Relaxed structures from a DFT study of Al(acac)I adsorbed on Al/Co-terminated CoAl(110)

They can include metastable forms and reference structures, such as a clean host or a free molecule. Learned potentials proposed many of the starting structures, and made any amorphous part.

A slab (Al33C5Co32H7IO2), relaxed in rev-vdW-DF2 with the first 32 atoms held:
80
Lattice="9.8332 0 0 -3.2777 9.2708 0 0 0 25" pbc="T T F"
Al 0 0 6
Co 2.458 0 6
Al 4.917 0 6
Co 7.375 0 6
Co -0.819 2.318 6
Al 1.639 2.318 6
Co 4.097 2.318 6
Al 6.555 2.318 6
Al -1.639 4.635 6
Co 0.819 4.635 6
Al 3.278 4.635 6
Co 5.736 4.635 6
Co -2.458 6.953 6
Al 0 6.953 6
Co 2.458 6.953 6
Al 4.917 6.953 6
Co 0.819 1.159 8.007
Al 3.278 1.159 8.007
Co 5.736 1.159 8.007
Al 8.194 1.159 8.007
Al 0 3.477 8.007
Co 2.458 3.477 8.007
Al 4.917 3.477 8.007
Co 7.375 3.477 8.007
Co -0.819 5.794 8.007
Al 1.639 5.794 8.007
Co 4.097 5.794 8.007
Al 6.555 5.794 8.007
Al -1.639 8.112 8.007
Co 0.819 8.112 8.007
Al 3.278 8.112 8.007
Co 5.736 8.112 8.007
Co 7.356 0.015 10.017
Al 1.627 2.303 10.004
Co 4.102 2.317 9.991
Al 6.555 2.32 10.038
Co 9.012 2.319 10.003
Al -1.631 4.643 10.02
Co 0.835 4.623 9.998
Al 3.285 4.649 10.012
Co 5.744 4.641 9.992
Al -0.002 6.94 10.013
Co 2.459 6.955 10.001
Al 4.918 6.959 10.021
Co 7.372 6.956 9.992
Co -0.823 9.257 9.986
Al 1.641 9.268 10.038
Al 6.552 9.27 10.028
Co 2.463 3.448 11.938
Co 7.397 3.502 11.941
Co 0.801 8.061 11.937
Al 3.278 1.136 12.006
Co 0.827 1.156 11.961
Co 5.753 1.156 12.038
Co -0.811 5.801 11.95
Co 4.113 5.806 11.95
Co 5.732 8.11 11.952
Al 8.218 1.157 12.117
Al 0.018 3.498 12.134
Al 4.901 3.497 12.052
Al 1.646 5.758 12.141
Al 6.571 5.809 12.149
Al 3.28 8.097 12.128
Al -1.653 8.098 12.151
Al 2.63 3.041 14.151
I 5.165 1.581 14.593
O 1.597 1.924 15.18
H 8.949 0.974 15.36
O 2.562 4.421 15.353
H 1.129 6.718 15.652
C 0.616 2.364 15.906
C 1.487 4.669 16.04
C -0.405 1.343 16.285
C 0.496 3.708 16.291
C 1.351 6.076 16.524
H 0.092 0.474 16.742
H -0.378 4.005 16.866
H 2.309 6.422 16.937
H 8.662 1.741 16.959
H 0.551 6.193 17.263

A slab (Al33C5Co32H7IO2), relaxed in rev-vdW-DF2 with the first 32 atoms held:
80
Lattice="9.8332 0 0 -3.2777 9.2708 0 0 0 25" pbc="T T F"
Al 0 0 6
Co 2.458 0 6
Al 4.917 0 6
Co 7.375 0 6
Co -0.819 2.318 6
Al 1.639 2.318 6
Co 4.097 2.318 6
Al 6.555 2.318 6
Al -1.639 4.635 6
Co 0.819 4.635 6
Al 3.278 4.635 6
Co 5.736 4.635 6
Co -2.458 6.953 6
Al 0 6.953 6
Co 2.458 6.953 6
Al 4.917 6.953 6
Co 0.819 1.159 8.007
Al 3.278 1.159 8.007
Co 5.736 1.159 8.007
Al 8.194 1.159 8.007
Al 0 3.477 8.007
Co 2.458 3.477 8.007
Al 4.917 3.477 8.007
Co 7.375 3.477 8.007
Co -0.819 5.794 8.007
Al 1.639 5.794 8.007
Co 4.097 5.794 8.007
Al 6.555 5.794 8.007
Al -1.639 8.112 8.007
Co 0.819 8.112 8.007
Al 3.278 8.112 8.007
Co 5.736 8.112 8.007
Al 4.917 0 10.05
Co 7.37 0.005 9.995
Al 9.831 0 10.015
Co -0.818 2.316 9.995
Al 1.642 2.318 10.014
Co 4.105 2.314 9.995
Al 6.558 2.321 10.024
Co 0.812 4.638 9.986
Al 3.28 4.633 10.015
Co 5.736 4.636 9.996
Al 8.183 4.618 10.002
Co -2.453 6.946 9.987
Al 0.009 6.965 10.039
Co 2.448 6.963 10.012
Al 4.917 6.956 10.015
Co -0.807 9.264 10.013
Co 0.823 1.161 11.939
Co 2.471 3.469 11.937
Co -0.838 5.767 11.935
Co 4.1 5.797 11.939
Co 5.727 8.12 11.938
Co 5.753 1.182 11.954
Co 7.38 3.481 11.956
Al 3.272 1.175 12.11
Al 8.208 1.168 12.141
Al 0.018 3.483 12.114
Al 4.922 3.491 12.14
Al 1.641 5.757 12.089
Al 6.558 5.812 12.122
Al -1.673 8.099 12.093
Co 0.819 8.11 12.074
Al 3.297 8.111 12.111
Al -0.799 5.781 14.201
I 0.715 7.983 14.77
H 0.218 1.75 15.116
O -0.063 4.431 15.209
H 4.949 5.161 15.195
O 7.529 5.919 15.243
C -0.803 3.499 15.733
C 6.97 4.865 15.761
C 7.652 3.654 15.954
C -0.095 2.229 16.064
C 5.531 5.019 16.125
H 7.102 2.814 16.373
H 9.111 1.53 16.628
H 0.829 2.451 16.619
H 5.138 4.15 16.665
H 5.395 5.934 16.72

A slab (Al33C5Co32H7IO2), relaxed in rev-vdW-DF2 with the first 32 atoms held:
80
Lattice="9.8332 0 0 -3.2777 9.2708 0 0 0 25" pbc="T T F"
Al 0 0 6
Co 2.458 0 6
Al 4.917 0 6
Co 7.375 0 6
Co -0.819 2.318 6
Al 1.639 2.318 6
Co 4.097 2.318 6
Al 6.555 2.318 6
Al -1.639 4.635 6
Co 0.819 4.635 6
Al 3.278 4.635 6
Co 5.736 4.635 6
Co -2.458 6.953 6
Al 0 6.953 6
Co 2.458 6.953 6
Al 4.917 6.953 6
Co 0.819 1.159 8.007
Al 3.278 1.159 8.007
Co 5.736 1.159 8.007
Al 8.194 1.159 8.007
Al 0 3.477 8.007
Co 2.458 3.477 8.007
Al 4.917 3.477 8.007
Co 7.375 3.477 8.007
Co -0.819 5.794 8.007
Al 1.639 5.794 8.007
Co 4.097 5.794 8.007
Al 6.555 5.794 8.007
Al -1.639 8.112 8.007
Co 0.819 8.112 8.007
Al 3.278 8.112 8.007
Co 5.736 8.112 8.007
Co 2.441 0.01 9.998
Co -0.821 2.322 9.991
Al 1.649 2.329 10.012
Co 4.098 2.319 10.001
Al 6.552 2.32 10.039
Al -1.637 4.636 10.037
Co 0.822 4.645 9.993
Al 3.283 4.639 10.021
Co 5.756 4.623 10.017
Al 4.916 6.95 10.029
Co -2.457 6.952 10.003
Al 0.005 6.964 10.02
Co 2.462 6.951 9.992
Al 1.627 9.264 10.012
Co 4.085 9.263 9.986
Al 6.546 9.255 10.003
Co 5.693 1.123 11.937
Co 0.789 1.152 11.939
Co 2.465 3.496 11.95
Co -0.803 5.823 11.941
Al 8.17 1.153 12.004
Co 7.368 3.494 12.038
Co 4.097 5.79 11.952
Co 0.823 8.124 11.951
Co 5.731 8.12 11.961
Al 3.24 1.155 12.141
Al 0.026 3.467 12.054
Al 4.903 3.474 12.129
Al 1.648 5.815 12.149
Al 6.545 5.817 12.116
Al -1.624 8.135 12.135
Al 3.27 8.094 12.15
Al 0.336 1.158 14.15
I 7.974 3.099 14.593
O 6.132 9.101 15.168
H 5.91 6.467 15.299
O 1.675 1.49 15.357
H 4.295 0.811 15.606
C 6.851 8.277 15.866
C 2.241 0.52 16.013
C 6.181 6.995 16.232
C -1.656 8.552 16.237
C 3.629 0.797 16.488
H 5.234 7.21 16.75
H -1.105 7.791 16.786
H 3.677 1.798 16.939
H 6.813 6.349 16.851
H 3.991 0.04 17.193

A slab (Al33C5Co32H7IO2), relaxed in rev-vdW-DF2 with the first 32 atoms held:
80
Lattice="9.8332 0 0 -3.2777 9.2708 0 0 0 25" pbc="T T F"
Al 0 0 6
Co 2.458 0 6
Al 4.917 0 6
Co 7.375 0 6
Co -0.819 2.318 6
Al 1.639 2.318 6
Co 4.097 2.318 6
Al 6.555 2.318 6
Al -1.639 4.635 6
Co 0.819 4.635 6
Al 3.278 4.635 6
Co 5.736 4.635 6
Co -2.458 6.953 6
Al 0 6.953 6
Co 2.458 6.953 6
Al 4.917 6.953 6
Co 0.819 1.159 8.007
Al 3.278 1.159 8.007
Co 5.736 1.159 8.007
Al 8.194 1.159 8.007
Al 0 3.477 8.007
Co 2.458 3.477 8.007
Al 4.917 3.477 8.007
Co 7.375 3.477 8.007
Co -0.819 5.794 8.007
Al 1.639 5.794 8.007
Co 4.097 5.794 8.007
Al 6.555 5.794 8.007
Al -1.639 8.112 8.007
Co 0.819 8.112 8.007
Al 3.278 8.112 8.007
Co 5.736 8.112 8.007
Al 0.013 0.007 10.011
Al 4.926 0.016 10.002
Co 7.388 0.009 9.985
Al 1.633 2.308 10.021
Co 4.095 2.319 10.003
Al 6.555 2.321 10.03
Co 9.01 2.319 9.992
Co 0.817 4.627 9.994
Al 3.275 4.636 10.037
Co 5.715 4.648 10.017
Al 8.189 4.631 10.021
Al -0.011 6.942 10.014
Co 2.459 6.948 9.991
Al 4.921 6.951 10.038
Co 7.374 6.952 10.001
Co -0.803 9.261 9.998
Co 2.442 3.451 11.941
Co -0.827 5.773 11.95
Co 0.853 8.123 11.938
Co 5.781 8.148 11.936
Co 0.814 1.145 11.95
Co 5.739 1.147 11.962
Co 7.376 3.482 11.953
Co 4.104 5.776 12.037
Al 3.306 8.115 11.998
Al 3.26 1.139 12.134
Al -0.008 3.455 12.15
Al 4.927 3.454 12.115
Al 1.61 5.808 12.06
Al 6.568 5.798 12.129
Al -1.599 8.115 12.144
Al 8.201 1.177 12.15
Al 1.335 8.182 14.143
I 3.499 6.18 14.591
O 5.452 0.216 15.129
H 5.835 2.834 15.186
O -0.015 7.957 15.361
H -2.594 8.813 15.554
C 4.779 1.103 15.796
C -0.53 8.983 15.974
C 5.524 2.352 16.131
C 3.435 0.92 16.16
C -1.936 8.806 16.443
H 2.925 1.731 16.676
H 6.451 2.096 16.666
H 4.927 3.055 16.724
H -2.053 7.821 16.918
H 1.022 0.331 17.125

A slab (Al33C5Co32H7IO2), relaxed in rev-vdW-DF2 with the first 32 atoms held:
80
Lattice="9.8332 0 0 -3.2777 9.2708 0 0 0 25" pbc="T T F"
Al 0 0 6
Co 2.458 0 6
Al 4.917 0 6
Co 7.375 0 6
Co -0.819 2.318 6
Al 1.639 2.318 6
Co 4.097 2.318 6
Al 6.555 2.318 6
Al -1.639 4.635 6
Co 0.819 4.635 6
Al 3.278 4.635 6
Co 5.736 4.635 6
Co -2.458 6.953 6
Al 0 6.953 6
Co 2.458 6.953 6
Al 4.917 6.953 6
Co 0.819 1.159 8.007
Al 3.278 1.159 8.007
Co 5.736 1.159 8.007
Al 8.194 1.159 8.007
Al 0 3.477 8.007
Co 2.458 3.477 8.007
Al 4.917 3.477 8.007
Co 7.375 3.477 8.007
Co -0.819 5.794 8.007
Al 1.639 5.794 8.007
Co 4.097 5.794 8.007
Al 6.555 5.794 8.007
Al -1.639 8.112 8.007
Co 0.819 8.112 8.007
Al 3.278 8.112 8.007
Co 5.736 8.112 8.007
Co 7.361 0.008 10.005
Al 1.634 2.308 9.991
Co 4.098 2.313 9.999
Co 9.001 2.321 9.991
Al -1.638 4.63 10.043
Co 0.816 4.639 9.988
Al 3.265 4.646 9.998
Co 5.759 4.64 10.029
Co 7.373 6.937 10.021
Al 0.006 6.958 10.008
Co 2.461 6.965 9.991
Al 4.921 6.967 9.999
Al -3.27 9.262 10.011
Co -0.815 9.262 9.982
Al 4.927 0.006 10.053
Al 6.561 2.316 10.061
Co 0.85 1.159 11.924
Co 2.397 3.47 11.899
Co -0.781 5.816 11.928
Co 4.074 5.837 11.919
Co 5.737 8.098 11.931
Al 4.833 3.493 11.97
Co 0.81 8.088 11.952
Al 3.285 1.119 12.07
Al 8.265 1.117 12.07
Co 5.788 1.218 12.107
Co 7.474 3.441 12.113
Al 0.029 3.461 12.075
Al -1.646 8.118 12.139
Al 1.675 5.803 12.153
Al 3.269 8.121 12.17
Al 6.537 5.791 12.262
O 4.58 3.228 13.829
C 5.57 2.16 13.949
C 6.933 2.734 14.022
C 7.337 4.112 14.06
Al 4.539 5.07 14.124
O 6.4 5.195 14.118
H 7.658 2.054 14.488
H -0.821 5.421 14.519
H 4.195 0.812 14.945
H -0.513 3.694 14.861
C -1.279 4.484 14.878
C 5.196 1.24 15.095
H 5.91 0.409 15.181
H -1.594 4.647 15.925
H 5.195 1.81 16.043
I 3.48 5.72 16.314

A slab (Al33C5Co32H7IO2), relaxed in rev-vdW-DF2 with the first 32 atoms held:
80
Lattice="9.8332 0 0 -3.2777 9.2708 0 0 0 25" pbc="T T F"
Al 0 0 6
Co 2.458 0 6
Al 4.917 0 6
Co 7.375 0 6
Co -0.819 2.318 6
Al 1.639 2.318 6
Co 4.097 2.318 6
Al 6.555 2.318 6
Al -1.639 4.635 6
Co 0.819 4.635 6
Al 3.278 4.635 6
Co 5.736 4.635 6
Co -2.458 6.953 6
Al 0 6.953 6
Co 2.458 6.953 6
Al 4.917 6.953 6
Co 0.819 1.159 8.007
Al 3.278 1.159 8.007
Co 5.736 1.159 8.007
Al 8.194 1.159 8.007
Al 0 3.477 8.007
Co 2.458 3.477 8.007
Al 4.917 3.477 8.007
Co 7.375 3.477 8.007
Co -0.819 5.794 8.007
Al 1.639 5.794 8.007
Co 4.097 5.794 8.007
Al 6.555 5.794 8.007
Al -1.639 8.112 8.007
Co 0.819 8.112 8.007
Al 3.278 8.112 8.007
Co 5.736 8.112 8.007
Co 7.367 0.007 10.001
Al 9.823 0.011 10.006
Al 1.647 2.311 10.004
Co 4.106 2.313 10.001
Al 6.552 2.313 10.013
Co 9.005 2.329 9.992
Al -1.629 4.649 10.047
Co 0.815 4.642 10.005
Al 3.292 4.629 10.006
Co 5.749 4.631 9.992
Al -0.008 6.942 10.046
Co -2.45 6.951 10.004
Co 2.44 6.958 9.999
Al 4.907 6.959 10.004
Co -0.809 9.256 9.999
Al 1.636 9.267 10.043
Co 0.828 1.16 11.919
Co 2.486 3.457 11.931
Co 4.096 5.803 11.918
Co 5.708 8.132 11.93
Co 5.752 1.181 11.957
Co 7.374 3.475 11.973
Co 0.785 8.063 12.012
Al 3.278 1.154 12.117
Al 0.043 3.442 12.063
Al 1.707 5.735 12.073
Co -0.822 5.79 12.139
Al 6.508 5.824 12.06
Al 3.273 8.111 12.117
Al -1.718 8.157 12.073
Al 8.214 1.184 12.161
Al 4.934 3.504 12.161
Al 7.939 4.284 13.995
I 0.086 7.077 14.303
O 6.911 5.179 15.223
O -0.748 3.631 15.269
C 7.245 5.509 16.428
C -0.585 4.075 16.473
H 6.336 7.422 16.506
H 1.514 3.817 16.629
C -1.449 5.003 17.071
H 5.299 6.105 17.054
C 6.33 6.488 17.091
H 0.57 2.434 17.184
C 0.609 3.533 17.191
H -1.234 5.334 18.086
H 6.617 6.698 18.128
H 0.682 3.9 18.221
